Relaxed structures: C2/c Y2MoO6(100) on I-42m Cu2CdSnS4(001)

1 cell of Y2MoO6(100) on 2 of Cu2CdSnS4(001), with [001] along [100]; the film is strained by +4.2% and +1.2% in the plane and −1.7% along its normal. The learned potential PET-MAD placed the film on the substrate, for up to three pairs of terminations. DFT then relaxed up to 6 Å on each side of the interface, with the rest of the substrate held and the rest of the film rigid, and the same atoms of each slab alone.

The interface (10 Cd, 20 Cu, 12 Mo, 72 O, 40 S, 10 Sn and 24 Y atoms), relaxed in r2SCAN+rVV10:
188
Lattice="5.559 0 0 0 11.1179 0 0 0 64" pbc="T T F"
Cu 0.001 2.786 7.245
Cu 0.001 8.345 7.245
S 4.006 1.345 7.325
S 1.565 4.215 7.324
S 4.006 6.905 7.325
S 1.565 9.774 7.324
Cd 0.002 -0.001 8.83
Cd 0.002 5.559 8.83
Sn 2.784 2.78 8.859
Sn 2.784 8.339 8.859
S 1.438 1.434 10.387
S 4.131 4.121 10.386
S 1.438 6.993 10.387
S 4.131 9.68 10.386
Cu 0.003 2.775 11.561
Cu 2.784 5.553 11.558
Cu 0.003 8.334 11.561
Cu 2.784 11.112 11.558
S 4.217 1.342 12.758
S 1.342 4.217 12.758
S 4.217 6.901 12.758
S 1.342 9.776 12.758
Sn 0 0 14.278
Cd 2.78 2.78 14.278
Sn 0 5.559 14.278
Cd 2.78 8.338 14.278
S 1.342 1.342 15.798
S 4.217 4.217 15.798
S 1.342 6.901 15.798
S 4.217 9.776 15.798
Cu 2.78 0 16.992
Cu 0 2.78 16.992
Cu 2.78 5.559 16.992
Cu 0 8.338 16.992
S 4.122 1.437 18.187
S 1.437 4.122 18.187
S 4.122 6.996 18.187
S 1.437 9.681 18.187
Cd 0 0 19.706
Sn 2.78 2.78 19.706
Cd 0 5.559 19.706
Sn 2.78 8.338 19.706
S 1.437 1.437 21.226
S 4.122 4.122 21.226
S 1.437 6.996 21.226
S 4.122 9.681 21.226
Cu 2.78 0 22.421
Cu 0 2.78 22.421
Cu 2.78 5.559 22.421
Cu 0 8.338 22.421
S 4.217 1.342 23.615
S 1.342 4.217 23.615
S 4.217 6.901 23.615
S 1.342 9.776 23.615
Sn 0 0 25.135
Cd 2.78 2.78 25.135
Sn 0 5.559 25.135
Cd 2.78 8.338 25.135
S 1.342 1.342 26.654
S 4.217 4.217 26.654
S 1.342 6.901 26.654
S 4.217 9.776 26.654
Cu 5.558 2.779 27.828
Cu 2.698 11.044 27.847
Cu 2.852 5.622 27.86
Cu 5.546 8.326 27.854
S 4.106 1.391 28.929
S 1.412 4.188 28.947
S 4.157 7.015 29.135
S 1.43 9.616 29.11
Sn 2.741 2.759 30.397
Cd 5.481 0.024 30.538
Cd 0.03 5.453 30.639
Sn 2.789 8.322 30.68
S 1.48 1.386 31.886
S 3.875 4.196 31.927
S 1.56 6.889 32.298
S 4.029 9.785 32.265
Cu 0.006 8.328 32.353
Cu 5.52 2.857 32.451
O 3.065 2.171 34.33
O 0.263 3.366 34.343
O 1.247 0.135 34.421
O 4.212 5.547 34.4
Mo 2.284 1.17 35.454
Mo 5.089 4.435 35.493
Y 2.647 6.885 35.482
Y 5.398 9.799 35.515
O 3.697 0.226 36.195
O 0.991 5.3 36.202
O 1.09 8.183 36.335
O 3.864 8.47 36.357
O 1.55 2.339 36.662
O 4.33 3.228 36.651
O 3.734 5.741 36.903
O 0.887 10.891 36.966
Y 5.237 1.358 37.85
Y 2.474 4.202 37.853
Y 5.267 7.12 37.89
Y 2.478 9.568 37.879
O 1.196 5.733 38.95
O 3.956 10.951 38.959
O 3.394 2.434 39.075
O 0.612 3.134 39.079
O 3.802 8.133 39.244
O 1.021 8.546 39.244
O 1.352 0.353 39.489
O 4.141 5.22 39.475
Mo 2.748 1.209 40.209
Mo 5.525 4.354 40.215
Y 2.28 7.08 40.445
Y 5.057 9.603 40.444
O 4.01 0.543 41.362
O 1.227 5.023 41.361
O 1.901 2.188 41.459
O 4.677 3.373 41.46
O 0.403 7.74 41.884
O 3.186 8.941 41.881
O 3.849 6.1 41.979
O 1.074 10.585 41.984
Y 0.025 1.522 42.9
Y 2.803 4.044 42.898
Mo 5.112 6.765 43.135
Mo 2.337 9.917 43.13
O 0.963 5.936 43.906
O 3.743 10.749 43.907
O 4.058 2.555 44.075
O 1.279 3.013 44.072
O 4.465 7.967 44.282
O 1.687 8.72 44.281
O 1.104 0.195 44.38
O 3.889 5.375 44.376
Y 2.603 1.583 45.482
Y 5.38 3.981 45.478
Y 2.6 6.829 45.48
Y 5.38 9.858 45.478
O 4.099 0.196 46.58
O 1.313 5.373 46.583
O 0.738 7.967 46.677
O 3.516 8.719 46.676
O 1.144 2.555 46.886
O 3.923 3.014 46.885
O 4.236 5.94 47.054
O 1.461 10.746 47.057
Mo 0.088 6.768 47.825
Mo 2.865 9.913 47.831
Y 5.179 1.521 48.061
Y 2.397 4.044 48.06
O 1.35 6.102 48.979
O 4.126 10.582 48.977
O 4.8 7.747 49.075
O 2.017 8.932 49.077
O 3.302 2.181 49.5
O 0.526 3.382 49.498
O 1.189 0.541 49.595
O 3.973 5.026 49.6
Y 2.924 7.081 50.516
Y 0.143 9.603 50.515
Mo 5.236 4.358 50.746
Mo 2.452 1.206 50.751
O 3.862 0.377 51.522
O 1.083 5.19 51.523
O 1.401 8.139 51.71
O 4.181 8.547 51.709
O 1.813 2.43 51.89
O 4.593 3.138 51.887
O 4.021 5.736 52.013
O 1.246 10.953 52.009
Y 5.533 1.387 53.132
Y 2.756 4.183 53.135
Y 5.522 7.104 53.075
Y 2.741 9.581 53.074
O 1.549 5.782 53.989
O 4.333 10.902 53.987
O 3.683 2.346 54.383
O 0.904 3.221 54.382
O 4.151 8.186 54.626
O 1.372 8.498 54.62
O 1.506 0.275 54.822
O 4.284 5.288 54.825
Y 2.593 6.843 55.407
Y 5.372 9.84 55.407
Mo 2.919 1.197 55.602
Mo 0.142 4.37 55.604
O 3.924 0.083 56.589
O 1.142 5.486 56.591
O 2.167 2.181 56.744
O 4.951 3.385 56.746

The strained slab of C2/c Y2MoO6(100) alone (12 Mo, 72 O and 24 Y atoms), relaxed in r2SCAN+rVV10:
108
Lattice="5.559 0 0 0 11.1179 0 0 0 35.84" pbc="T T F"
O 2.99 2.183 6.665
O 0.213 3.372 6.666
O 1.267 0.064 6.841
O 4.047 5.492 6.841
Mo 2.267 1.189 7.818
Mo 5.046 4.366 7.819
Y 2.614 6.843 8.022
Y 5.393 9.828 8.022
O 3.694 0.28 8.588
O 0.914 5.274 8.589
O 1.053 8.183 8.803
O 3.833 8.488 8.803
O 1.496 2.34 9.028
O 4.277 3.213 9.028
O 3.648 5.769 9.444
O 0.867 10.901 9.444
Y 5.191 1.384 10.267
Y 2.412 4.17 10.269
Y 5.236 7.098 10.349
Y 2.454 9.57 10.348
O 1.171 5.715 11.392
O 3.948 10.955 11.392
O 3.355 2.428 11.502
O 0.576 3.122 11.506
O 3.782 8.136 11.698
O 1.003 8.533 11.7
O 1.347 0.327 11.951
O 4.127 5.221 11.95
Mo 2.73 1.201 12.656
Mo 5.507 4.346 12.662
Y 2.262 7.072 12.892
Y 5.039 9.595 12.89
O 3.992 0.535 13.809
O 1.209 5.015 13.808
O 1.883 2.18 13.906
O 4.659 3.365 13.907
O 0.385 7.732 14.331
O 3.168 8.933 14.328
O 3.832 6.092 14.426
O 1.056 10.577 14.431
Y 0.007 1.514 15.347
Y 2.785 4.036 15.346
Mo 5.094 6.757 15.582
Mo 2.32 9.909 15.577
O 0.946 5.928 16.352
O 3.725 10.741 16.354
O 4.041 2.547 16.522
O 1.261 3.005 16.519
O 4.447 7.959 16.729
O 1.669 8.712 16.728
O 1.087 0.187 16.827
O 3.871 5.367 16.823
Y 2.586 1.575 17.929
Y 5.362 3.973 17.925
Y 2.582 6.821 17.927
Y 5.363 9.85 17.925
O 4.082 0.188 19.027
O 1.295 5.365 19.029
O 0.72 7.959 19.124
O 3.498 8.711 19.123
O 1.126 2.547 19.334
O 3.905 3.006 19.332
O 4.218 5.932 19.501
O 1.443 10.738 19.504
Mo 0.07 6.76 20.272
Mo 2.847 9.905 20.278
Y 5.161 1.513 20.508
Y 2.379 4.036 20.507
O 1.332 6.094 21.426
O 4.108 10.574 21.424
O 4.782 7.739 21.522
O 1.999 8.924 21.523
O 3.284 2.173 21.947
O 0.508 3.374 21.945
O 1.172 0.533 22.042
O 3.956 5.018 22.047
Y 2.906 7.073 22.963
Y 0.126 9.595 22.962
Mo 2.434 1.198 23.198
Mo 5.219 4.35 23.193
O 3.845 0.369 23.969
O 1.065 5.182 23.97
O 1.383 8.131 24.157
O 4.163 8.54 24.156
O 1.796 2.422 24.337
O 4.575 3.13 24.334
O 4.003 5.728 24.46
O 1.228 10.945 24.456
Y 5.504 7.096 25.522
Y 2.723 9.573 25.521
Y 5.515 1.379 25.579
Y 2.738 4.175 25.581
O 1.531 5.774 26.436
O 4.315 10.894 26.434
O 3.665 2.338 26.83
O 0.886 3.213 26.829
O 4.133 8.178 27.073
O 1.354 8.489 27.067
O 1.489 0.267 27.269
O 4.266 5.28 27.272
Y 2.575 6.835 27.854
Y 5.354 9.832 27.854
Mo 2.901 1.189 28.049
Mo 0.124 4.362 28.051
O 3.906 0.075 29.035
O 1.124 5.478 29.038
O 2.149 2.173 29.191
O 4.933 3.377 29.193
